Relaxed crystal structures

NaV3O8 (P21/m), relaxed in r2SCAN:
{"group": "P2_1/m", "cell": {"a": 7.252, "b": 3.562, "c": 12.071, "beta": 107.3}, "sites": [["Na", "2e", 0.1727, 0.25, 0.1752], ["V", "2e", 0.6834, 0.25, 0.0433], ["V", "2e", 0.7305, 0.25, 0.3117], ["V", "2e", 0.889, 0.25, 0.5819], ["O", "2e", 0.0411, 0.25, 0.4279], ["O", "2e", 0.1859, 0.25, 0.6721], ["O", "2e", 0.4002, 0.25, 0.9578], ["O", "2e", 0.5136, 0.25, 0.2289], ["O", "2e", 0.6926, 0.25, 0.4553], ["O", "2e", 0.7975, 0.25, 0.6875], ["O", "2e", 0.8104, 0.25, 0.9538], ["O", "2e", 0.8458, 0.25, 0.1788]]}

NaTbO2 (I41/amd), relaxed in r2SCAN:
{"group": "I4_1/amd", "origin": 2, "cell": {"a": 4.612, "c": 10.315}, "sites": [["Na", "4a", 0, 0.75, 0.125], ["Tb", "4b", 0, 0.25, 0.375], ["O", "8e", 0, 0.25, 0.1524]]}

NaTbSi2O6 (P-1), relaxed in r2SCAN:
{"group": "P-1", "cell": {"a": 5.482, "b": 9.355, "c": 9.692, "alpha": 117.32, "beta": 97.03, "gamma": 100.08}, "sites": [["Na", "1a", 0, 0, 0], ["Na", "2i", 0.1661, 0.6039, 0.9372], ["Tb", "1g", 0, 0.5, 0.5], ["Tb", "2i", 0.3198, 0.7772, 0.3651], ["Si", "2i", 0.1064, 0.1176, 0.3653], ["Si", "2i", 0.2278, 0.2403, 0.8754], ["Si", "2i", 0.395, 0.3614, 0.2505], ["O", "2i", 0.0197, 0.3237, 0.8341], ["O", "2i", 0.0326, 0.7563, 0.5162], ["O", "2i", 0.1059, 0.0368, 0.7886], ["O", "2i", 0.2455, 0.2896, 0.0643], ["O", "2i", 0.2606, 0.2105, 0.2814], ["O", "2i", 0.2992, 0.0505, 0.4462], ["O", "2i", 0.3057, 0.6135, 0.7275], ["O", "2i", 0.3041, 0.5258, 0.3604], ["O", "2i", 0.4992, 0.2839, 0.8412]]}

Na3La2(BO3)3 (Amm2), relaxed in r2SCAN:
{"group": "Amm2", "cell": {"a": 5.143, "b": 11.312, "c": 7.292}, "sites": [["Na", "2a", 0, 0, 0], ["Na", "2a", 0, 0, 0.4155], ["Na", "2b", 0.5, 0, 0.664], ["La", "4e", 0.5, 0.2128, 0.2892], ["B", "2b", 0.5, 0, 0.0612], ["B", "4d", 0, 0.2149, 0.612], ["O", "2b", 0.5, 0, 0.2518], ["O", "4d", 0, 0.1744, 0.1925], ["O", "4e", 0.5, 0.1048, 0.9691], ["O", "8f", 0.233, 0.1584, 0.5777]]}

KNaSmNbO5 (P4/nmm), relaxed in r2SCAN:
{"group": "P4/nmm", "origin": 2, "cell": {"a": 5.686, "c": 8.225}, "sites": [["K", "2a", 0.75, 0.25, 0], ["Na", "2c", 0.25, 0.25, 0.2413], ["Sm", "2b", 0.75, 0.25, 0.5], ["Nb", "2c", 0.25, 0.25, 0.7417], ["O", "2c", 0.25, 0.25, 0.9655], ["O", "8j", 0.0185, 0.0185, 0.6696]]}

Na2SnTeO6 (P21/c), relaxed in r2SCAN:
{"group": "P2_1/c", "cell": {"a": 5.396, "b": 5.477, "c": 9.398, "beta": 125.05}, "sites": [["Na", "4e", 0.2405, 0.0415, 0.7499], ["Sn", "2a", 0, 0, 0], ["Te", "2d", 0.5, 0, 0.5], ["O", "4e", 0.1661, 0.1956, 0.4547], ["O", "4e", 0.2612, 0.7128, 0.4526], ["O", "4e", 0.3493, 0.0257, 0.2593]]}

NaBO2 (R-3c), relaxed in r2SCAN:
{"group": "R-3c", "cell": {"a": 11.832, "c": 6.339}, "sites": [["Na", "18e", 0.4371, 0, 0.25], ["B", "18e", 0.1216, 0, 0.25], ["O", "18e", 0.2319, 0, 0.25], ["O", "18e", 0.8831, 0, 0.25]]}

Na2Cr2O7 (P-1), relaxed in r2SCAN:
{"group": "P-1", "cell": {"a": 6.736, "b": 6.886, "c": 7.211, "alpha": 66.28, "beta": 89.43, "gamma": 85.34}, "sites": [["Na", "2i", 0.1225, 0.2375, 0.3507], ["Na", "2i", 0.3654, 0.3859, 0.7552], ["Cr", "2i", 0.1536, 0.7436, 0.24], ["Cr", "2i", 0.3824, 0.8551, 0.8113], ["O", "2i", 0.0267, 0.3466, 0.8357], ["O", "2i", 0.0688, 0.9026, 0.3402], ["O", "2i", 0.2332, 0.7188, 0.7512], ["O", "2i", 0.2891, 0.5432, 0.4023], ["O", "2i", 0.3051, 0.8786, 0.0371], ["O", "2i", 0.3838, 0.092, 0.6381], ["O", "2i", 0.3981, 0.2693, 0.141]]}

Na2PtO3 (C2/c), relaxed in r2SCAN:
{"group": "C2/c", "cell": {"a": 5.429, "b": 9.406, "c": 10.638, "beta": 99.93}, "sites": [["Na", "4c", 0.25, 0.25, 0], ["Na", "4e", 0, 0.5851, 0.25], ["Na", "8f", 0.2388, 0.4203, 0.5], ["Pt", "4e", 0, 0.2508, 0.25], ["Pt", "4e", 0, 0.9178, 0.25], ["O", "8f", 0.1039, 0.0845, 0.1451], ["O", "8f", 0.1449, 0.2353, 0.645], ["O", "8f", 0.1446, 0.4046, 0.1452]]}

Na2TiO3 (C2/c), relaxed in r2SCAN:
{"group": "C2/c", "cell": {"a": 5.302, "b": 9.188, "c": 10.857, "beta": 99.67}, "sites": [["Na", "4c", 0.25, 0.25, 0], ["Na", "4e", 0, 0.5851, 0.25], ["Na", "8f", 0.2364, 0.4211, 0.4998], ["Ti", "4e", 0, 0.2502, 0.25], ["Ti", "4e", 0, 0.9182, 0.25], ["O", "8f", 0.0886, 0.0858, 0.1482], ["O", "8f", 0.154, 0.2259, 0.6486], ["O", "8f", 0.1532, 0.3978, 0.1471]]}

Na3Ca2BiO6 (Fddd), relaxed in r2SCAN:
{"group": "Fddd", "origin": 2, "cell": {"a": 6.687, "b": 9.588, "c": 19.92}, "sites": [["Na", "8a", 0.125, 0.125, 0.125], ["Na", "16g", 0.125, 0.125, 0.2879], ["Ca", "16g", 0.125, 0.125, 0.4555], ["Bi", "8b", 0.125, 0.125, 0.625], ["O", "16f", 0.125, 0.4023, 0.125], ["O", "32h", 0.0998, 0.3711, 0.798]]}

NaTlO2 (R-3m), relaxed in r2SCAN:
{"group": "R-3m", "cell": {"a": 3.367, "c": 16.39}, "sites": [["Na", "3a", 0, 0, 0], ["Tl", "3b", 0, 0, 0.5], ["O", "6c", 0, 0, 0.2423]]}

NaTbO2 (R-3m), relaxed in r2SCAN:
{"group": "R-3m", "cell": {"a": 3.423, "c": 16.491}, "sites": [["Na", "3a", 0, 0, 0], ["Tb", "3b", 0, 0, 0.5], ["O", "6c", 0, 0, 0.2381]]}
